Relaxed structures: Fm-3m Rh(111) on R-3m KLaO2(0001)

7 cells of Rh(111) on 4 of KLaO2(0001), with [12-3] along [1-210]; the film is strained by +4.3% and +4.3% in the plane and −2.2% along its normal. The learned potential PET-MAD placed the film on the substrate, for up to three pairs of terminations. DFT then relaxed up to 6 Å on each side of the interface, with the rest of the substrate held and the rest of the film rigid, and the same atoms of each slab alone.

The interface (K12La12O24Rh42), relaxed in r2SCAN+rVV10:
90
Lattice="-7.4066 0 0 3.7033 -6.4143 0 0 0 44.8" pbc="T T F"
K -2.017 -3.305 6.603
K -3.869 -0.098 6.603
O -0.113 -4.34 8.166
O -1.964 -1.133 8.166
O -3.646 -4.242 8.361
O -5.497 -1.035 8.361
La 1.856 -5.339 9.304
La 0.004 -2.132 9.304
La -1.868 -5.351 9.545
La -3.72 -2.144 9.545
O 1.79 -3.244 10.601
O -0.061 -0.036 10.601
O 0.042 -6.388 10.68
O -1.809 -3.181 10.68
K -3.703 -4.276 12.506
K 0 -4.276 12.506
K -5.555 -1.069 12.506
K -1.852 -1.069 12.506
O -1.852 -5.345 14.39
O 1.852 -5.345 14.39
O -3.703 -2.138 14.39
O 0 -2.138 14.39
La -1.852 -3.207 15.589
La 1.852 -3.207 15.589
La -3.703 0 15.589
La 0 0 15.589
O -3.703 -4.276 16.788
O 0 -4.276 16.788
O -5.555 -1.069 16.788
O -1.852 -1.069 16.788
K -1.852 -5.345 18.672
K 1.852 -5.345 18.672
K -3.703 -2.138 18.672
K 0 -2.138 18.672
O -1.904 -3.239 20.464
O -3.756 -0.032 20.465
O -3.637 -6.379 20.568
O -5.489 -3.171 20.568
La 0.007 -4.275 21.607
La -1.844 -1.068 21.606
La -3.712 -4.284 21.886
La -5.563 -1.077 21.888
O 1.774 -5.394 22.756
O -0.079 -2.186 22.757
O -1.726 -5.275 22.945
O -3.577 -2.068 22.946
K 0.184 -6.314 24.619
K -1.681 -3.109 24.622
Rh -0.916 -6.199 27.715
Rh 1.745 -5.288 27.7
Rh -3.025 -4.376 27.699
Rh -0.362 -3.465 27.71
Rh -5.133 -2.535 27.685
Rh -2.492 -1.618 27.71
Rh 0.147 -0.707 27.687
Rh -2.505 -5.9 29.778
Rh 0.154 -4.988 29.78
Rh -4.613 -4.057 29.774
Rh -1.967 -3.159 29.774
Rh 0.683 -2.226 29.77
Rh -4.087 -1.325 29.777
Rh -1.433 -0.4 29.774
Rh -4.082 -5.59 31.891
Rh -1.433 -4.679 31.891
Rh 1.209 -3.757 31.89
Rh -3.549 -2.846 31.893
Rh -0.905 -1.929 31.888
Rh -5.667 -1.01 31.892
Rh -3.019 -0.098 31.889
Rh -0.906 -6.203 34.052
Rh 1.739 -5.287 34.052
Rh -3.022 -4.37 34.052
Rh -0.377 -3.454 34.052
Rh -5.139 -2.538 34.052
Rh -2.493 -1.621 34.052
Rh 0.152 -0.705 34.052
Rh -2.497 -5.903 36.173
Rh 0.148 -4.987 36.173
Rh -4.613 -4.07 36.173
Rh -1.968 -3.154 36.173
Rh 0.677 -2.237 36.173
Rh -4.084 -1.321 36.173
Rh -1.439 -0.405 36.173
Rh -4.082 -5.597 38.239
Rh -1.437 -4.68 38.239
Rh 1.208 -3.764 38.239
Rh -3.553 -2.848 38.239
Rh -0.908 -1.931 38.239
Rh -5.669 -1.015 38.239
Rh -3.024 -0.099 38.239

The strained slab of Fm-3m Rh(111) alone (Rh42), relaxed in r2SCAN+rVV10:
42
Lattice="-7.4066 0 0 3.7033 -6.4143 0 0 0 24" pbc="T T F"
Rh -0.908 -6.207 6.735
Rh 1.737 -5.291 6.735
Rh -3.024 -4.374 6.735
Rh -0.379 -3.458 6.735
Rh -5.14 -2.542 6.735
Rh -2.495 -1.625 6.735
Rh 0.15 -0.709 6.735
Rh -2.497 -5.9 8.802
Rh 0.148 -4.984 8.802
Rh -4.614 -4.067 8.802
Rh -1.968 -3.151 8.802
Rh 0.677 -2.235 8.802
Rh -4.084 -1.318 8.802
Rh -1.439 -0.402 8.802
Rh -4.083 -5.594 10.92
Rh -1.438 -4.678 10.92
Rh 1.207 -3.761 10.92
Rh -3.554 -2.845 10.92
Rh -0.909 -1.929 10.92
Rh -5.67 -1.012 10.92
Rh -3.025 -0.096 10.92
Rh -0.908 -6.202 13.078
Rh 1.737 -5.285 13.078
Rh -3.024 -4.369 13.078
Rh -0.379 -3.453 13.078
Rh -5.14 -2.537 13.078
Rh -2.495 -1.62 13.078
Rh 0.15 -0.704 13.078
Rh -2.499 -5.902 15.199
Rh 0.146 -4.985 15.199
Rh -4.615 -4.069 15.199
Rh -1.97 -3.153 15.199
Rh 0.675 -2.236 15.199
Rh -4.086 -1.32 15.199
Rh -1.441 -0.404 15.199
Rh -4.084 -5.596 17.265
Rh -1.439 -4.679 17.265
Rh 1.207 -3.763 17.265
Rh -3.555 -2.847 17.265
Rh -0.91 -1.93 17.265
Rh -5.671 -1.014 17.265
Rh -3.026 -0.098 17.265
